Relaxed structures: Cmcm DyCl3(010) on I4/mmm Bi2O2Se(103)

2 cells of DyCl3(010) on 2 of Bi2O2Se(103), with [100] along [010]; the film is strained by +2.9% and −0.2% in the plane and −1.2% along its normal. The learned potential PET-MAD placed the film on the substrate, for up to three pairs of terminations. DFT then relaxed up to 6 Å on each side of the interface, with the rest of the substrate held and the rest of the film rigid, and the same atoms of each slab alone.

The interface (32 Bi, 48 Cl, 16 Dy, 32 O and 16 Se atoms), relaxed in r2SCAN+rVV10:
144
Lattice="3.8845 0 0 0 16.8887 0 0 0 57.6" pbc="T T F"
O 1.914 6.685 6.588
O 3.856 15.13 6.588
Bi 1.919 4.446 7.117
Bi 3.861 12.89 7.117
Se 3.872 1.992 7.382
Bi 3.804 7.522 7.421
Se 1.93 10.436 7.382
Bi 1.862 15.966 7.421
O 3.864 5.377 7.926
O 1.922 13.822 7.926
O 1.933 4.138 9.312
O 3.875 12.583 9.312
Bi 1.938 1.848 9.716
Bi 3.88 10.293 9.716
Se 1.968 7.634 9.946
Se 0.026 16.078 9.946
Bi 3.873 4.982 10.265
Bi 1.931 13.427 10.265
O 3.877 2.798 10.733
O 1.934 11.242 10.733
O 1.942 1.405 12.097
O 0 9.85 12.097
Bi 0 7.597 12.633
Bi 1.942 16.041 12.633
Se 1.942 4.957 12.8
Se 0 13.402 12.8
Bi 0 2.318 12.967
Bi 1.942 10.763 12.967
O 0 0.065 13.503
O 1.942 8.509 13.503
O 0 7.169 14.909
O 1.942 15.614 14.909
Bi 0 4.916 15.444
Bi 1.942 13.361 15.444
Se 1.942 2.277 15.612
Se 0 10.721 15.612
Bi 1.942 8.082 15.779
Bi 0 16.527 15.779
O 1.942 5.829 16.315
O 0 14.274 16.315
O 0 4.489 17.72
O 1.942 12.933 17.72
Bi 0 2.236 18.256
Bi 1.942 10.68 18.256
Se 0 8.041 18.423
Se 1.942 16.485 18.423
Bi 1.942 5.402 18.591
Bi 0 13.846 18.591
O 1.942 3.149 19.126
O 0 11.593 19.126
O 0 1.809 20.532
O 1.942 10.253 20.532
Bi 1.942 8 21.067
Bi 0 16.444 21.067
Se 0 5.361 21.235
Se 1.942 13.805 21.235
Bi 1.942 2.721 21.402
Bi 0 11.166 21.402
O 1.942 0.469 21.938
O 0 8.913 21.938
O 2.021 7.521 23.309
O 3.809 15.966 23.305
Bi 2.073 5.348 23.825
Bi 3.76 13.802 23.815
Se 3.793 2.676 24.163
Se 2.035 11.112 24.155
Bi 1.892 0.037 24.301
Bi 0.052 8.473 24.298
O 1.84 14.627 24.747
O 0.106 6.182 24.752
O 2.098 4.938 26.147
O 3.734 13.385 26.139
Se 2.1 8.288 26.642
Se 3.736 16.74 26.621
Bi 2.332 2.796 26.707
Bi 3.504 11.236 26.683
Bi 1.788 14.335 26.944
Bi 0.16 5.898 26.953
O 0.182 3.651 27.596
O 1.768 12.097 27.564
Cl 0.8 7.964 29.795
Cl 0.913 16.375 29.828
Cl 2.788 2.15 30.417
Cl 2.74 5.277 30.385
Cl 2.809 10.608 30.444
Cl 2.857 13.715 30.44
Dy 2.757 7.944 31.583
Dy 2.84 16.38 31.617
Dy 0.824 3.706 31.661
Dy 0.887 12.148 31.715
Cl 0.863 1.069 32.848
Cl 0.811 6.363 32.814
Cl 0.85 9.503 32.851
Cl 0.902 14.806 32.859
Cl 2.772 3.725 33.493
Cl 2.825 12.157 33.543
Cl 2.799 7.939 35.52
Cl 2.799 16.383 35.52
Cl 0.857 2.169 36.243
Cl 0.857 5.263 36.244
Cl 0.857 10.614 36.243
Cl 0.857 13.708 36.244
Dy 0.857 7.938 37.345
Dy 0.857 16.383 37.345
Dy 2.799 3.716 37.515
Dy 2.799 12.16 37.515
Cl 2.799 1.04 38.616
Cl 2.799 6.392 38.617
Cl 2.799 9.485 38.616
Cl 2.799 14.836 38.617
Cl 0.857 3.715 39.34
Cl 0.857 12.159 39.34
Cl 0.857 7.939 41.346
Cl 0.857 16.383 41.346
Cl 2.799 2.169 42.07
Cl 2.799 5.263 42.07
Cl 2.799 10.614 42.07
Cl 2.799 13.708 42.07
Dy 2.799 7.938 43.171
Dy 2.799 16.383 43.171
Dy 0.857 3.716 43.342
Dy 0.857 12.16 43.342
Cl 0.857 1.04 44.443
Cl 0.857 6.392 44.444
Cl 0.857 9.485 44.443
Cl 0.857 14.836 44.444
Cl 2.799 3.715 45.166
Cl 2.799 12.159 45.166
Cl 2.799 7.938 47.147
Cl 2.799 16.382 47.147
Cl 0.857 2.165 47.898
Cl 0.857 5.268 47.896
Cl 0.857 10.609 47.898
Cl 0.857 13.712 47.896
Dy 0.854 7.939 48.96
Dy 0.854 16.383 48.96
Dy 2.798 3.717 49.19
Dy 2.798 12.161 49.19
Cl 2.8 1.03 50.281
Cl 2.799 6.401 50.282
Cl 2.8 9.474 50.281
Cl 2.799 14.846 50.282
Cl 0.857 3.718 50.999
Cl 0.857 12.162 50.999

The strained slab of Cmcm DyCl3(010) alone (48 Cl and 16 Dy atoms), relaxed in r2SCAN+rVV10:
64
Lattice="3.8845 0 0 0 16.8887 0 0 0 34.56" pbc="T T F"
Cl 0.854 7.943 6.632
Cl 0.854 16.388 6.632
Cl 2.796 2.181 7.352
Cl 2.796 5.261 7.351
Cl 2.796 10.626 7.352
Cl 2.796 13.706 7.351
Dy 2.796 7.944 8.442
Dy 2.796 16.388 8.442
Dy 0.854 3.722 8.66
Dy 0.854 12.166 8.66
Cl 0.854 1.054 9.728
Cl 0.854 6.389 9.728
Cl 0.854 9.499 9.728
Cl 0.854 14.833 9.728
Cl 2.796 3.722 10.48
Cl 2.796 12.166 10.48
Cl 2.796 7.944 12.458
Cl 2.796 16.388 12.458
Cl 0.854 2.174 13.181
Cl 0.854 5.268 13.182
Cl 0.854 10.618 13.181
Cl 0.854 13.713 13.182
Dy 0.854 7.943 14.283
Dy 0.854 16.387 14.283
Dy 2.796 3.721 14.453
Dy 2.796 12.165 14.453
Cl 2.796 1.045 15.554
Cl 2.796 6.397 15.555
Cl 2.796 9.489 15.554
Cl 2.796 14.841 15.555
Cl 0.854 3.72 16.278
Cl 0.854 12.164 16.278
Cl 0.854 7.944 18.284
Cl 0.854 16.388 18.284
Cl 2.796 2.174 19.008
Cl 2.796 5.268 19.008
Cl 2.796 10.618 19.008
Cl 2.796 13.713 19.008
Dy 2.796 7.943 20.109
Dy 2.796 16.387 20.109
Dy 0.854 3.721 20.28
Dy 0.854 12.165 20.28
Cl 0.854 1.045 21.381
Cl 0.854 6.397 21.382
Cl 0.854 9.489 21.381
Cl 0.854 14.841 21.382
Cl 2.796 3.72 22.104
Cl 2.796 12.164 22.104
Cl 2.796 7.943 24.085
Cl 2.796 16.387 24.085
Cl 0.855 2.169 24.835
Cl 0.855 5.272 24.834
Cl 0.855 10.614 24.835
Cl 0.855 13.717 24.834
Dy 0.851 7.943 25.898
Dy 0.851 16.387 25.898
Dy 2.795 3.721 26.128
Dy 2.795 12.166 26.128
Cl 2.797 1.034 27.219
Cl 2.796 6.406 27.22
Cl 2.797 9.479 27.219
Cl 2.796 14.85 27.22
Cl 0.854 3.723 27.937
Cl 0.854 12.167 27.937
